Relaxed structures: P-6m2 NbN(10-11) on R-3m Bi2Te3(0001)

6 cells of NbN(10-11) on 4 of Bi2Te3(0001), with [10-1-2] along [10-10]; the film is strained by −0.7% and −1.0% in the plane and +0.5% along its normal. The learned potential PET-MAD placed the film on the substrate, for up to three pairs of terminations. DFT then relaxed up to 6 Å on each side of the interface, with the rest of the substrate held and the rest of the film rigid, and the same atoms of each slab alone.

The strained slab of P-6m2 NbN(10-11) alone (42 N and 42 Nb atoms), relaxed in r2SCAN+rVV10:
84
Lattice="0 7.6092 0 -8.7864 0 0 0 0 25.6" pbc="T T F"
Nb -6.567 1.96 6.92
Nb -3.639 1.96 6.92
Nb -0.71 1.96 6.92
Nb -8.032 5.765 6.92
Nb -5.103 5.765 6.92
Nb -2.174 5.765 6.92
N -8.032 0.277 7.276
N -5.103 0.277 7.276
N -2.174 0.277 7.275
N -6.567 4.081 7.276
N -3.639 4.081 7.276
N -0.71 4.081 7.275
Nb -8.032 3.618 8.815
Nb -5.103 3.618 8.815
Nb -2.174 3.618 8.815
Nb -6.567 7.422 8.815
Nb -3.639 7.422 8.815
Nb -0.71 7.422 8.815
N -6.567 1.986 9.109
N -3.639 1.986 9.109
N -0.71 1.986 9.109
N -8.032 5.79 9.109
N -5.103 5.79 9.109
N -2.174 5.79 9.109
Nb -8.032 1.501 10.734
Nb -5.103 1.501 10.734
Nb -2.174 1.501 10.734
Nb -6.567 5.306 10.734
Nb -3.639 5.306 10.734
Nb -0.71 5.306 10.734
N -8.032 3.68 11.05
N -5.103 3.68 11.05
N -2.174 3.68 11.05
N -6.567 7.484 11.05
N -3.639 7.484 11.05
N -0.71 7.484 11.05
Nb -6.567 3.177 12.65
Nb -3.639 3.177 12.65
Nb -0.71 3.177 12.65
Nb -8.032 6.982 12.65
Nb -5.103 6.982 12.65
Nb -2.174 6.982 12.65
N -8.032 1.555 12.969
N -5.103 1.555 12.969
N -2.174 1.555 12.969
N -6.567 5.359 12.969
N -3.639 5.359 12.969
N -0.71 5.359 12.969
Nb -6.566 1.05 14.565
Nb -3.638 1.05 14.565
Nb -0.709 1.05 14.565
Nb -8.031 4.855 14.565
Nb -5.102 4.855 14.565
Nb -2.173 4.855 14.565
N -6.567 3.236 14.879
N -3.638 3.236 14.879
N -0.709 3.236 14.879
N -8.031 7.041 14.879
N -5.103 7.041 14.879
N -2.174 7.041 14.879
Nb -8.03 2.739 16.5
Nb -5.101 2.739 16.5
Nb -2.172 2.739 16.5
Nb -6.566 6.543 16.5
Nb -3.637 6.543 16.5
Nb -0.708 6.543 16.5
N -6.566 1.104 16.797
N -3.637 1.104 16.797
N -0.709 1.104 16.797
N -8.031 4.909 16.797
N -5.102 4.909 16.797
N -2.173 4.909 16.797
Nb -8.025 0.559 18.387
Nb -5.096 0.559 18.387
Nb -2.167 0.559 18.387
Nb -6.561 4.364 18.387
Nb -3.632 4.364 18.387
Nb -0.703 4.364 18.387
N -8.031 2.879 18.631
N -5.103 2.879 18.631
N -2.174 2.879 18.631
N -6.567 6.684 18.631
N -3.638 6.684 18.631
N -0.709 6.684 18.631
